Relaxed structures from a DFT study of an adlayer of CHC on Sc/Si-terminated ScSi(010) (axes c < a < b)

They can include metastable forms and reference structures, such as a clean host or a free molecule. Learned potentials proposed many of the starting structures, and made any amorphous part.

A slab (C10H5Sc32Si32), relaxed in rev-vdW-DF2 with the first 32 atoms held:
79
Lattice="10.8048 0 0 -0.896 10.7675 0 0 0 27.5" pbc="T T F"
Sc 0.619 0.673 6
Sc 6.022 0.673 6
Sc 3.096 3.365 6
Sc 8.499 3.365 6
Sc 0.171 6.057 6
Sc 5.574 6.057 6
Sc 2.648 8.749 6
Sc 8.051 8.749 6
Si 3.321 0.673 6.562
Si 8.723 0.673 6.562
Si 0.395 3.365 6.562
Si 5.798 3.365 6.562
Si 2.873 6.057 6.562
Si 8.275 6.057 6.562
Si -0.053 8.749 6.562
Si 5.35 8.749 6.562
Si 4.559 2.019 8.182
Si 9.961 2.019 8.182
Si 1.634 4.711 8.182
Si 7.036 4.711 8.182
Si 4.111 7.403 8.182
Si 9.514 7.403 8.182
Si 1.186 10.095 8.182
Si 6.588 10.095 8.182
Sc 1.858 2.019 8.744
Sc 7.26 2.019 8.744
Sc 4.335 4.711 8.744
Sc 9.738 4.711 8.744
Sc 1.41 7.403 8.744
Sc 6.812 7.403 8.744
Sc 3.887 10.095 8.744
Sc 9.289 10.095 8.744
Sc 4.525 2.013 10.923
Sc 9.978 2.006 10.947
Sc 1.652 4.697 10.938
Sc 7.012 4.73 10.936
Sc 9.51 7.431 10.937
Sc 6.599 10.07 10.945
Sc 4.126 7.393 10.984
Sc 1.181 10.095 10.976
Si 7.217 1.978 11.407
Si 9.761 4.75 11.416
Si 1.841 2.002 11.52
Si 4.347 4.715 11.534
Si 1.43 7.416 11.513
Si 6.814 7.385 11.549
Si 3.872 10.07 11.515
Si 9.3 10.113 11.536
Si 8.465 3.386 12.786
Si 6.038 0.686 13.012
Si 3.078 3.36 13.038
Si 0.17 6.042 12.998
Si 8.054 8.761 13.064
Si 0.619 0.675 13.197
Si 5.584 6.04 13.224
Si 2.648 8.742 13.217
Sc 3.407 0.758 13.785
Sc 5.789 3.282 13.792
Sc 2.786 5.955 13.788
Sc -0.124 8.644 13.792
Sc 5.439 8.851 13.789
Sc 0.289 3.42 13.862
Sc 8.39 5.941 13.889
Sc 8.673 0.853 13.965
C 8.64 3.701 14.686
C 4.677 2.121 15.433
C 9.154 2.638 15.383
C 1.509 4.59 15.446
C 6.448 10.043 15.431
C 9.473 7.247 15.463
C 3.995 1.405 16.183
C 2.219 5.3 16.178
C -0.666 8.012 16.182
C 7.008 10.764 16.275
H 9.345 2.74 16.465
H 2.764 5.825 16.944
H -0.168 8.582 16.947
H 3.484 0.868 16.963
H 8.288 0.534 17.122

A slab (C10H5Sc32Si32), relaxed in rev-vdW-DF2 with the first 32 atoms held:
79
Lattice="10.8048 0 0 -0.896 10.7675 0 0 0 27.5" pbc="T T F"
Sc 0.619 0.673 6
Sc 6.022 0.673 6
Sc 3.096 3.365 6
Sc 8.499 3.365 6
Sc 0.171 6.057 6
Sc 5.574 6.057 6
Sc 2.648 8.749 6
Sc 8.051 8.749 6
Si 3.321 0.673 6.562
Si 8.723 0.673 6.562
Si 0.395 3.365 6.562
Si 5.798 3.365 6.562
Si 2.873 6.057 6.562
Si 8.275 6.057 6.562
Si -0.053 8.749 6.562
Si 5.35 8.749 6.562
Si 4.559 2.019 8.182
Si 9.961 2.019 8.182
Si 1.634 4.711 8.182
Si 7.036 4.711 8.182
Si 4.111 7.403 8.182
Si 9.514 7.403 8.182
Si 1.186 10.095 8.182
Si 6.588 10.095 8.182
Sc 1.858 2.019 8.744
Sc 7.26 2.019 8.744
Sc 4.335 4.711 8.744
Sc 9.738 4.711 8.744
Sc 1.41 7.403 8.744
Sc 6.812 7.403 8.744
Sc 3.887 10.095 8.744
Sc 9.289 10.095 8.744
Sc 4.552 2.044 10.943
Sc 1.641 4.684 10.938
Sc 4.137 7.384 10.931
Sc 9.496 7.421 10.942
Sc 6.623 10.102 10.925
Sc 9.971 2.022 10.978
Sc 7.027 4.723 10.982
Sc 1.169 10.11 10.95
Si 1.388 7.362 11.406
Si 3.935 10.135 11.411
Si 1.853 2.003 11.541
Si 7.28 2.043 11.514
Si 4.337 4.731 11.542
Si 9.722 4.7 11.518
Si 6.802 7.405 11.537
Si 9.308 10.114 11.524
Si 2.671 8.73 12.778
Si 6.008 0.665 13.012
Si 0.173 6.076 13.003
Si 8.068 8.757 13.048
Si 3.099 3.359 13.064
Si 0.625 0.666 13.199
Si 8.503 3.368 13.214
Si 5.559 6.079 13.214
Sc 8.635 0.594 13.787
Sc 5.72 3.271 13.783
Sc 0.487 3.478 13.793
Sc 8.363 6.163 13.78
Sc 5.336 8.832 13.806
Sc 2.773 6.197 13.865
Sc 0.099 8.706 13.881
Sc 3.38 0.525 13.953
C 2.578 8.392 14.682
C 4.719 2.083 15.428
C 1.493 4.699 15.435
C 9.425 7.328 15.422
C 2.076 9.471 15.372
C 6.453 10.006 15.434
C 2.046 5.486 16.22
C 10.06 8.029 16.225
C 7.13 10.732 16.18
C 4.163 1.36 16.271
H 1.98 9.398 16.471
H 8.526 0.524 16.952
H 2.433 6.119 16.999
H -0.256 8.548 17.03
H 3.784 0.824 17.122

A slab (C12H6Sc32Si32), relaxed in rev-vdW-DF2 with the first 32 atoms held:
82
Lattice="10.8048 0 0 -0.896 10.7675 0 0 0 27.5" pbc="T T F"
Sc 0.619 0.673 6
Sc 6.022 0.673 6
Sc 3.096 3.365 6
Sc 8.499 3.365 6
Sc 0.171 6.057 6
Sc 5.574 6.057 6
Sc 2.648 8.749 6
Sc 8.051 8.749 6
Si 3.321 0.673 6.562
Si 8.723 0.673 6.562
Si 0.395 3.365 6.562
Si 5.798 3.365 6.562
Si 2.873 6.057 6.562
Si 8.275 6.057 6.562
Si -0.053 8.749 6.562
Si 5.35 8.749 6.562
Si 4.559 2.019 8.182
Si 9.961 2.019 8.182
Si 1.634 4.711 8.182
Si 7.036 4.711 8.182
Si 4.111 7.403 8.182
Si 9.514 7.403 8.182
Si 1.186 10.095 8.182
Si 6.588 10.095 8.182
Sc 1.858 2.019 8.744
Sc 7.26 2.019 8.744
Sc 4.335 4.711 8.744
Sc 9.738 4.711 8.744
Sc 1.41 7.403 8.744
Sc 6.812 7.403 8.744
Sc 3.887 10.095 8.744
Sc 9.289 10.095 8.744
Sc 9.988 1.964 10.917
Sc 4.514 2.074 10.941
Sc 6.988 4.712 10.95
Sc 4.136 7.389 10.947
Sc 1.164 10.139 10.906
Sc 1.632 4.701 10.955
Sc 6.633 10.034 10.981
Sc 9.464 7.396 11.103
Si 7.216 1.935 11.419
Si 9.78 4.685 11.363
Si 1.396 7.382 11.446
Si 3.936 10.181 11.367
Si 1.839 2.014 11.546
Si 4.308 4.723 11.553
Si 6.788 7.36 11.624
Si 9.313 10.078 11.626
Si 8.514 3.342 12.719
Si 2.7 8.818 12.715
Si 6.003 0.685 13.016
Si 3.045 3.388 13.072
Si 0.185 5.998 13.095
Si 0.611 0.721 13.221
Si 5.46 6.064 13.223
Si 7.865 8.881 13.218
C 9.71 7.137 13.591
Sc 3.418 0.596 13.862
Sc 8.598 0.874 13.928
Sc 5.76 3.266 13.907
Sc 0.232 3.403 13.887
Sc 8.11 5.641 13.928
Sc 0.286 8.8 13.853
Sc 2.747 6.065 13.965
Sc 5.047 8.845 13.954
C 8.864 7.912 14.445
C 8.896 3.294 14.626
C 2.622 9.275 14.597
C 7.66 3.496 15.246
C 2.667 8.003 15.195
C 4.631 2.037 15.475
C 1.454 4.894 15.478
H 8.865 7.974 15.547
C 6.702 10.246 15.452
C 4.06 1.24 16.238
C 0.671 4.279 16.226
C 6.029 9.482 16.172
H 2.537 7.98 16.299
H 7.629 3.411 16.351
H 3.666 0.601 17.007
H 0.051 3.841 16.987
H 5.499 8.97 16.958

A slab (C12H6Sc32Si32), relaxed in rev-vdW-DF2 with the first 32 atoms held:
82
Lattice="10.8048 0 0 -0.896 10.7675 0 0 0 27.5" pbc="T T F"
Sc 0.619 0.673 6
Sc 6.022 0.673 6
Sc 3.096 3.365 6
Sc 8.499 3.365 6
Sc 0.171 6.057 6
Sc 5.574 6.057 6
Sc 2.648 8.749 6
Sc 8.051 8.749 6
Si 3.321 0.673 6.562
Si 8.723 0.673 6.562
Si 0.395 3.365 6.562
Si 5.798 3.365 6.562
Si 2.873 6.057 6.562
Si 8.275 6.057 6.562
Si -0.053 8.749 6.562
Si 5.35 8.749 6.562
Si 4.559 2.019 8.182
Si 9.961 2.019 8.182
Si 1.634 4.711 8.182
Si 7.036 4.711 8.182
Si 4.111 7.403 8.182
Si 9.514 7.403 8.182
Si 1.186 10.095 8.182
Si 6.588 10.095 8.182
Sc 1.858 2.019 8.744
Sc 7.26 2.019 8.744
Sc 4.335 4.711 8.744
Sc 9.738 4.711 8.744
Sc 1.41 7.403 8.744
Sc 6.812 7.403 8.744
Sc 3.887 10.095 8.744
Sc 9.289 10.095 8.744
Sc 4.605 2.039 10.945
Sc 9.957 2.022 10.936
Sc 1.217 10.069 10.935
Sc 1.621 4.729 10.952
Sc 7.041 4.712 10.997
Sc 4.09 7.423 10.974
Sc 9.503 7.36 10.955
Sc 6.574 10.112 10.951
Si 1.918 2.064 11.407
Si 9.26 10.034 11.413
Si 7.284 2.03 11.508
Si 4.344 4.743 11.51
Si 9.735 4.689 11.513
Si 6.786 7.398 11.511
Si 3.883 10.107 11.543
Si 1.396 7.411 11.555
Si 0.659 0.645 12.763
Si 3.113 3.358 13.03
Si 8.056 8.729 13.031
Si 6.046 0.706 13.062
Si 8.553 3.316 13.114
Si 0.138 6.032 13.078
Si 5.54 6.094 13.151
Si 2.632 8.772 13.214
Sc 3.276 0.74 13.826
Sc 2.764 5.959 13.804
Sc 5.436 8.869 13.796
Sc 8.902 0.624 13.91
Sc 0.458 3.17 13.947
Sc -0.129 8.874 13.855
Sc 5.807 3.365 13.963
Sc 8.289 6.064 13.984
C 0.641 0.43 14.658
C -0.064 1.365 15.375
C 1.727 4.772 15.434
C 6.501 10.032 15.433
C 4.584 2.095 15.465
C 6.98 4.574 15.518
C 9.434 7.42 15.455
C 3.866 1.387 16.191
C 10.035 8.213 16.201
C 1.129 4.073 16.27
C 7.098 10.746 16.254
C 7.61 5.24 16.354
H 10.686 1.316 16.475
H 3.3 0.868 16.944
H -0.348 8.843 16.963
H 8.42 0.54 17.065
H 0.693 3.568 17.111
H 8.092 5.758 17.162

A slab (C12H6Sc32Si32), relaxed in rev-vdW-DF2 with the first 32 atoms held:
82
Lattice="10.8048 0 0 -0.896 10.7675 0 0 0 27.5" pbc="T T F"
Sc 0.619 0.673 6
Sc 6.022 0.673 6
Sc 3.096 3.365 6
Sc 8.499 3.365 6
Sc 0.171 6.057 6
Sc 5.574 6.057 6
Sc 2.648 8.749 6
Sc 8.051 8.749 6
Si 3.321 0.673 6.562
Si 8.723 0.673 6.562
Si 0.395 3.365 6.562
Si 5.798 3.365 6.562
Si 2.873 6.057 6.562
Si 8.275 6.057 6.562
Si -0.053 8.749 6.562
Si 5.35 8.749 6.562
Si 4.559 2.019 8.182
Si 9.961 2.019 8.182
Si 1.634 4.711 8.182
Si 7.036 4.711 8.182
Si 4.111 7.403 8.182
Si 9.514 7.403 8.182
Si 1.186 10.095 8.182
Si 6.588 10.095 8.182
Sc 1.858 2.019 8.744
Sc 7.26 2.019 8.744
Sc 4.335 4.711 8.744
Sc 9.738 4.711 8.744
Sc 1.41 7.403 8.744
Sc 6.812 7.403 8.744
Sc 3.887 10.095 8.744
Sc 9.289 10.095 8.744
Sc 4.603 2.002 10.961
Sc 9.949 2.037 10.962
Sc 1.591 4.729 10.964
Sc 7.051 4.694 10.962
Sc 4.08 7.439 10.952
Sc 9.534 7.362 10.957
Sc 1.222 10.059 10.953
Sc 6.571 10.138 10.959
Si 1.907 2.048 11.418
Si 4.289 4.687 11.419
Si 6.844 7.457 11.42
Si 9.26 10.044 11.416
Si 7.274 2.031 11.554
Si 9.726 4.703 11.559
Si 1.413 7.398 11.579
Si 3.888 10.103 11.581
Si 0.658 0.637 12.792
Si 5.54 6.089 12.795
Si 3.103 3.364 13.006
Si 8.053 8.748 13.034
Si 6.039 0.698 13.119
Si 0.159 6.036 13.12
Si 8.503 3.359 13.18
Si 2.649 8.75 13.244
Sc -0.128 8.767 13.843
Sc 5.442 8.762 13.847
Sc 3.201 0.767 13.892
Sc 0.467 3.251 13.914
Sc 5.738 3.485 13.917
Sc 3.006 5.96 13.9
Sc 8.92 0.644 13.977
Sc 8.122 6.091 13.97
C 0.909 0.748 14.695
C 5.254 5.965 14.71
C 10.675 1.321 15.384
C 6.335 5.453 15.377
C 6.548 9.939 15.448
C 4.588 2.217 15.465
C 1.614 4.514 15.465
C 9.337 7.367 15.476
C 3.862 1.547 16.219
C 2.344 5.173 16.224
C 10.019 8.13 16.181
C 7.19 10.612 16.272
H -0.069 1.478 16.475
H 6.322 5.343 16.475
H -0.301 8.732 16.93
H 3.273 1.083 16.989
H 2.943 5.629 16.992
H 8.549 0.335 17.108

A slab (C12H6Sc32Si32), relaxed in rev-vdW-DF2 with the first 32 atoms held:
82
Lattice="10.8048 0 0 -0.896 10.7675 0 0 0 27.5" pbc="T T F"
Sc 0.619 0.673 6
Sc 6.022 0.673 6
Sc 3.096 3.365 6
Sc 8.499 3.365 6
Sc 0.171 6.057 6
Sc 5.574 6.057 6
Sc 2.648 8.749 6
Sc 8.051 8.749 6
Si 3.321 0.673 6.562
Si 8.723 0.673 6.562
Si 0.395 3.365 6.562
Si 5.798 3.365 6.562
Si 2.873 6.057 6.562
Si 8.275 6.057 6.562
Si -0.053 8.749 6.562
Si 5.35 8.749 6.562
Si 4.559 2.019 8.182
Si 9.961 2.019 8.182
Si 1.634 4.711 8.182
Si 7.036 4.711 8.182
Si 4.111 7.403 8.182
Si 9.514 7.403 8.182
Si 1.186 10.095 8.182
Si 6.588 10.095 8.182
Sc 1.858 2.019 8.744
Sc 7.26 2.019 8.744
Sc 4.335 4.711 8.744
Sc 9.738 4.711 8.744
Sc 1.41 7.403 8.744
Sc 6.812 7.403 8.744
Sc 3.887 10.095 8.744
Sc 9.289 10.095 8.744
Sc 9.958 2.023 10.935
Sc 1.617 4.726 10.945
Sc 9.498 7.355 10.946
Sc 1.215 10.068 10.938
Sc 4.6 2.034 10.954
Sc 7.038 4.709 10.996
Sc 4.091 7.426 10.973
Sc 6.57 10.108 10.953
Si 1.911 2.054 11.415
Si 9.252 10.033 11.412
Si 7.283 2.027 11.513
Si 4.34 4.743 11.505
Si 9.732 4.689 11.507
Si 1.401 7.408 11.546
Si 6.783 7.395 11.51
Si 3.878 10.109 11.556
Si 0.658 0.633 12.773
Si 3.112 3.365 13.012
Si 8.062 8.731 13.035
Si 6.047 0.707 13.076
Si 8.549 3.318 13.112
Si 0.136 6.027 13.065
Si 5.527 6.093 13.15
Si 2.631 8.764 13.222
Sc 2.765 5.966 13.802
Sc -0.114 8.776 13.802
Sc 5.445 8.869 13.804
Sc 3.193 0.765 13.875
Sc 0.468 3.235 13.886
Sc 8.939 0.635 13.963
Sc 5.797 3.367 13.968
Sc 8.283 6.058 13.972
C 0.885 0.748 14.669
C 10.668 1.325 15.377
C 9.462 7.389 15.444
C 6.547 9.992 15.439
C 4.544 2.144 15.475
C 1.557 4.549 15.46
C 6.979 4.578 15.515
C 3.789 1.503 16.224
C 2.234 5.29 16.191
C 10.11 8.164 16.168
C 7.625 5.233 16.348
C 7.187 10.647 16.279
H -0.066 1.487 16.465
H 2.775 5.833 16.947
H -0.229 8.784 16.914
H 3.175 1.061 16.988
H 8.536 0.376 17.117
H 8.128 5.731 17.156

A slab (C14H7Sc32Si32), relaxed in rev-vdW-DF2 with the first 32 atoms held:
85
Lattice="10.8048 0 0 -0.896 10.7675 0 0 0 27.5" pbc="T T F"
Sc 0.619 0.673 6
Sc 6.022 0.673 6
Sc 3.096 3.365 6
Sc 8.499 3.365 6
Sc 0.171 6.057 6
Sc 5.574 6.057 6
Sc 2.648 8.749 6
Sc 8.051 8.749 6
Si 3.321 0.673 6.562
Si 8.723 0.673 6.562
Si 0.395 3.365 6.562
Si 5.798 3.365 6.562
Si 2.873 6.057 6.562
Si 8.275 6.057 6.562
Si -0.053 8.749 6.562
Si 5.35 8.749 6.562
Si 4.559 2.019 8.182
Si 9.961 2.019 8.182
Si 1.634 4.711 8.182
Si 7.036 4.711 8.182
Si 4.111 7.403 8.182
Si 9.514 7.403 8.182
Si 1.186 10.095 8.182
Si 6.588 10.095 8.182
Sc 1.858 2.019 8.744
Sc 7.26 2.019 8.744
Sc 4.335 4.711 8.744
Sc 9.738 4.711 8.744
Sc 1.41 7.403 8.744
Sc 6.812 7.403 8.744
Sc 3.887 10.095 8.744
Sc 9.289 10.095 8.744
Sc 9.964 1.961 10.92
Sc 4.511 2.063 10.941
Sc 4.127 7.402 10.938
Sc 1.15 10.127 10.904
Sc 1.622 4.707 10.978
Sc 6.996 4.726 10.956
Sc 6.614 10.06 10.989
Sc 9.502 7.383 11.096
Si 9.8 4.665 11.342
Si 1.402 7.383 11.437
Si 3.915 10.187 11.37
Si 1.821 1.999 11.512
Si 7.213 1.956 11.464
Si 4.3 4.694 11.545
Si 6.845 7.396 11.532
Si 9.302 10.072 11.622
Si 8.51 3.401 12.74
Si 2.695 8.801 12.712
Si 5.957 0.684 13.028
Si 3.008 3.349 13.046
Si 5.511 6.144 12.994
Si 0.23 5.987 13.117
Si 0.589 0.716 13.206
Si 7.85 8.88 13.215
C 9.679 7.053 13.591
Sc 0.232 8.789 13.816
Sc 3.375 0.589 13.866
Sc 0.244 3.394 13.924
Sc 8.561 0.892 13.954
Sc 5 8.843 14.009
Sc 5.638 3.282 14.084
Sc 8.01 5.542 14.17
Sc 2.92 5.876 14.33
C 8.857 7.878 14.416
C 8.962 3.22 14.621
C 2.578 9.265 14.576
C 5.9 5.647 14.893
C 7.659 3.124 15.139
C 2.656 7.992 15.167
C 4.748 5.271 15.518
H 8.829 7.935 15.52
C 6.699 10.232 15.472
C 4.501 1.954 15.553
C 1.387 4.741 15.629
H 7.543 2.937 16.228
C 6.063 9.453 16.206
C 3.94 1.13 16.292
C 0.526 4.181 16.33
H 2.461 7.948 16.265
H 4.804 4.88 16.55
H 3.532 0.466 17.033
H -0.154 3.758 17.047
H 5.58 8.889 16.986

A slab (C14H7Sc32Si32), relaxed in rev-vdW-DF2 with the first 32 atoms held:
85
Lattice="10.8048 0 0 -0.896 10.7675 0 0 0 27.5" pbc="T T F"
Sc 0.619 0.673 6
Sc 6.022 0.673 6
Sc 3.096 3.365 6
Sc 8.499 3.365 6
Sc 0.171 6.057 6
Sc 5.574 6.057 6
Sc 2.648 8.749 6
Sc 8.051 8.749 6
Si 3.321 0.673 6.562
Si 8.723 0.673 6.562
Si 0.395 3.365 6.562
Si 5.798 3.365 6.562
Si 2.873 6.057 6.562
Si 8.275 6.057 6.562
Si -0.053 8.749 6.562
Si 5.35 8.749 6.562
Si 4.559 2.019 8.182
Si 9.961 2.019 8.182
Si 1.634 4.711 8.182
Si 7.036 4.711 8.182
Si 4.111 7.403 8.182
Si 9.514 7.403 8.182
Si 1.186 10.095 8.182
Si 6.588 10.095 8.182
Sc 1.858 2.019 8.744
Sc 7.26 2.019 8.744
Sc 4.335 4.711 8.744
Sc 9.738 4.711 8.744
Sc 1.41 7.403 8.744
Sc 6.812 7.403 8.744
Sc 3.887 10.095 8.744
Sc 9.289 10.095 8.744
Sc 4.588 2.069 10.941
Sc 4.107 7.394 10.94
Sc 1.17 10.112 10.937
Sc 9.973 2 10.959
Sc 1.642 4.707 10.964
Sc 7.04 4.705 11.001
Sc 9.46 7.365 10.954
Sc 6.591 10.078 10.957
Si 1.334 7.362 11.432
Si 3.924 10.157 11.414
Si 7.285 2.022 11.498
Si 1.898 2.072 11.464
Si 4.34 4.736 11.52
Si 9.733 4.683 11.509
Si 6.783 7.39 11.522
Si 9.254 10.048 11.513
Si 2.616 8.779 12.768
Si 0.734 0.619 12.97
Si 6.031 0.68 13.037
Si 8.546 3.316 13.116
Si 3.125 3.381 13.075
Si 0.155 6.027 13.054
Si 5.521 6.103 13.126
Si 8.013 8.698 13.085
Sc 3.432 0.628 13.828
Sc 8.708 0.565 13.881
Sc 2.795 6.203 13.92
Sc 0.06 8.661 13.885
Sc 0.489 3.281 14.019
Sc 5.803 3.365 13.968
Sc 8.276 6.051 13.998
Sc 5.132 8.794 13.981
C 0.132 0.893 14.656
C 2.407 8.743 14.656
C 3.394 8.115 15.379
C 10.496 1.785 15.528
C 4.624 2.056 15.473
C 6.938 4.604 15.522
C 1.722 4.912 15.469
C 9.494 7.324 15.477
C 6.63 10.201 15.462
C 3.964 1.294 16.198
C -0.601 8.025 16.22
C 1.134 4.225 16.322
C 5.974 9.55 16.292
C 7.553 5.271 16.369
H 10.015 1.659 16.503
H 3.316 7.965 16.468
H 3.473 0.696 16.946
H -0.041 8.539 16.981
H 5.497 9.07 17.127
H 0.725 3.754 17.196
H 8.026 5.787 17.183

A slab (C14H7Sc32Si32), relaxed in rev-vdW-DF2 with the first 32 atoms held:
85
Lattice="10.8048 0 0 -0.896 10.7675 0 0 0 27.5" pbc="T T F"
Sc 0.619 0.673 6
Sc 6.022 0.673 6
Sc 3.096 3.365 6
Sc 8.499 3.365 6
Sc 0.171 6.057 6
Sc 5.574 6.057 6
Sc 2.648 8.749 6
Sc 8.051 8.749 6
Si 3.321 0.673 6.562
Si 8.723 0.673 6.562
Si 0.395 3.365 6.562
Si 5.798 3.365 6.562
Si 2.873 6.057 6.562
Si 8.275 6.057 6.562
Si -0.053 8.749 6.562
Si 5.35 8.749 6.562
Si 4.559 2.019 8.182
Si 9.961 2.019 8.182
Si 1.634 4.711 8.182
Si 7.036 4.711 8.182
Si 4.111 7.403 8.182
Si 9.514 7.403 8.182
Si 1.186 10.095 8.182
Si 6.588 10.095 8.182
Sc 1.858 2.019 8.744
Sc 7.26 2.019 8.744
Sc 4.335 4.711 8.744
Sc 9.738 4.711 8.744
Sc 1.41 7.403 8.744
Sc 6.812 7.403 8.744
Sc 3.887 10.095 8.744
Sc 9.289 10.095 8.744
Sc 9.957 2.028 10.934
Sc 1.202 10.078 10.918
Sc 4.603 2.033 10.956
Sc 1.633 4.744 10.967
Sc 7.049 4.697 10.986
Sc 4.091 7.423 10.99
Sc 9.5 7.357 10.953
Sc 6.555 10.092 10.969
Si 1.921 2.069 11.425
Si 9.237 10.029 11.418
Si 7.28 2.011 11.532
Si 4.347 4.732 11.491
Si 9.746 4.695 11.525
Si 1.395 7.419 11.532
Si 6.791 7.388 11.496
Si 3.869 10.113 11.54
Si 0.649 0.642 12.756
Si 3.126 3.39 13.038
Si 8.027 8.732 13.047
Si 6.031 0.679 13.092
Si 8.551 3.319 13.116
Si 0.17 6.045 13.08
Si 5.566 6.056 13.086
Si 2.585 8.801 13.145
Sc -0.136 8.804 13.83
Sc 8.924 0.638 13.948
Sc 3.188 0.761 13.861
Sc 0.467 3.228 13.892
Sc 5.8 3.342 13.99
Sc 2.857 6.066 13.976
Sc 8.291 6.051 13.97
Sc 5.353 8.782 13.972
C 0.874 0.679 14.659
C 10.693 1.323 15.356
C 4.547 2.085 15.463
C 1.525 4.506 15.459
C 7.146 4.8 15.509
C 4.022 7.325 15.486
C 9.45 7.388 15.47
C 6.55 10.062 15.45
C 3.811 1.423 16.214
C 10.091 8.161 16.201
C 2.113 5.181 16.318
C 4.662 7.974 16.329
C 7.193 10.763 16.251
H -0.058 1.457 16.449
C 6.525 4.137 16.354
H -0.234 8.773 16.945
H 3.212 0.944 16.969
H 8.544 0.52 17.07
H 2.572 5.702 17.137
H 5.177 8.46 17.137
H 6.034 3.632 17.164

A slab (C16H8Sc32Si32), relaxed in rev-vdW-DF2 with the first 32 atoms held:
88
Lattice="10.8048 0 0 -0.896 10.7675 0 0 0 27.5" pbc="T T F"
Sc 0.619 0.673 6
Sc 6.022 0.673 6
Sc 3.096 3.365 6
Sc 8.499 3.365 6
Sc 0.171 6.057 6
Sc 5.574 6.057 6
Sc 2.648 8.749 6
Sc 8.051 8.749 6
Si 3.321 0.673 6.562
Si 8.723 0.673 6.562
Si 0.395 3.365 6.562
Si 5.798 3.365 6.562
Si 2.873 6.057 6.562
Si 8.275 6.057 6.562
Si -0.053 8.749 6.562
Si 5.35 8.749 6.562
Si 4.559 2.019 8.182
Si 9.961 2.019 8.182
Si 1.634 4.711 8.182
Si 7.036 4.711 8.182
Si 4.111 7.403 8.182
Si 9.514 7.403 8.182
Si 1.186 10.095 8.182
Si 6.588 10.095 8.182
Sc 1.858 2.019 8.744
Sc 7.26 2.019 8.744
Sc 4.335 4.711 8.744
Sc 9.738 4.711 8.744
Sc 1.41 7.403 8.744
Sc 6.812 7.403 8.744
Sc 3.887 10.095 8.744
Sc 9.289 10.095 8.744
Sc 4.588 1.997 10.959
Sc 9.938 2.045 10.959
Sc 1.663 4.689 10.959
Sc 7.013 4.737 10.959
Sc 4.088 7.429 10.959
Sc 9.543 7.381 10.959
Sc 1.163 10.121 10.959
Sc 6.617 10.073 10.959
Si 1.88 2.012 11.435
Si 7.252 2.04 11.435
Si 4.327 4.731 11.435
Si 9.76 4.704 11.435
Si 1.402 7.423 11.435
Si 6.835 7.396 11.435
Si 3.909 10.088 11.435
Si 9.282 10.115 11.435
Si 6.155 0.54 12.95
Si 0.477 0.794 12.951
Si 3.23 3.232 12.95
Si 8.357 3.486 12.951
Si 0.305 5.924 12.95
Si 5.432 6.178 12.951
Si 8.185 8.616 12.95
Si 2.507 8.869 12.951
Sc 8.811 0.258 14.193
Sc 2.902 0.726 14.192
Sc 5.886 2.949 14.193
Sc -0.023 3.418 14.192
Sc 2.961 5.641 14.193
Sc 7.856 6.11 14.192
Sc 0.036 8.333 14.193
Sc 4.931 8.802 14.192
C 5.361 0.475 14.637
C 8.36 2.688 14.638
C 2.436 3.167 14.637
C 5.434 5.38 14.637
C 10.316 5.858 14.638
C 2.509 8.072 14.637
C 7.391 8.55 14.638
C -0.416 10.764 14.637
C 4.992 1.431 15.519
C 9.343 2.399 15.519
C 2.067 4.122 15.52
C 6.418 5.091 15.519
C 9.947 6.814 15.52
C 3.493 7.783 15.519
C 7.021 9.506 15.52
C 0.567 10.475 15.519
H 4.468 1.247 16.471
H 9.205 1.86 16.47
H 1.543 3.938 16.471
H 6.279 4.553 16.47
H 9.423 6.63 16.471
H 3.355 7.244 16.47
H 6.498 9.322 16.471
H 0.429 9.936 16.47

A slab (C16H8Sc32Si32), relaxed in rev-vdW-DF2 with the first 32 atoms held:
88
Lattice="10.8048 0 0 -0.896 10.7675 0 0 0 27.5" pbc="T T F"
Sc 0.619 0.673 6
Sc 6.022 0.673 6
Sc 3.096 3.365 6
Sc 8.499 3.365 6
Sc 0.171 6.057 6
Sc 5.574 6.057 6
Sc 2.648 8.749 6
Sc 8.051 8.749 6
Si 3.321 0.673 6.562
Si 8.723 0.673 6.562
Si 0.395 3.365 6.562
Si 5.798 3.365 6.562
Si 2.873 6.057 6.562
Si 8.275 6.057 6.562
Si -0.053 8.749 6.562
Si 5.35 8.749 6.562
Si 4.559 2.019 8.182
Si 9.961 2.019 8.182
Si 1.634 4.711 8.182
Si 7.036 4.711 8.182
Si 4.111 7.403 8.182
Si 9.514 7.403 8.182
Si 1.186 10.095 8.182
Si 6.588 10.095 8.182
Sc 1.858 2.019 8.744
Sc 7.26 2.019 8.744
Sc 4.335 4.711 8.744
Sc 9.738 4.711 8.744
Sc 1.41 7.403 8.744
Sc 6.812 7.403 8.744
Sc 3.887 10.095 8.744
Sc 9.289 10.095 8.744
Sc 9.95 2.032 10.931
Sc 7.034 4.723 10.94
Sc 9.526 7.441 10.941
Sc 6.567 10.073 10.931
Sc 4.524 1.978 10.958
Sc 1.667 4.714 10.96
Sc 4.1 7.372 10.99
Sc 1.153 10.104 10.974
Si 9.793 4.751 11.444
Si 3.846 10.055 11.45
Si 1.83 2.024 11.528
Si 7.235 1.985 11.502
Si 4.35 4.632 11.508
Si 1.41 7.409 11.488
Si 6.857 7.412 11.467
Si 9.269 10.128 11.51
Si 8.506 3.46 12.889
Si 5.948 0.6 13.004
Si 5.558 6.076 12.986
Si 8.039 8.765 13.046
Si 0.559 0.718 13.115
Si 3.087 3.33 13.084
Si 0.167 6.101 13.051
Si 2.628 8.759 13.066
Sc 8.59 0.665 13.824
Sc 0.253 3.423 13.903
Sc 8.273 6.16 13.946
Sc -0.079 8.763 13.948
Sc 5.322 8.769 13.94
Sc 3.281 0.65 13.996
Sc 2.802 6.023 13.975
Sc 5.908 3.122 14.121
C 6.037 5.383 14.592
C 9.022 2.913 14.749
C 7.857 2.496 15.319
C 9.618 7.471 15.434
C 4.092 7.563 15.442
C 6.696 10.17 15.417
C 1.596 4.77 15.47
C 6.928 5.186 15.525
C 1.208 10.158 15.483
C 4.611 1.97 15.576
C 0.878 4.117 16.246
C 9.005 6.795 16.283
C 3.437 6.933 16.288
C 0.612 9.486 16.339
C 6.133 9.496 16.293
C 3.939 1.381 16.434
H 7.836 2.106 16.351
H 6.943 4.689 16.495
H 0.304 3.632 17.015
H 2.928 6.458 17.106
H 5.69 8.989 17.13
H 3.416 0.916 17.246
H 8.631 6.364 17.193
H 0.161 8.964 17.16
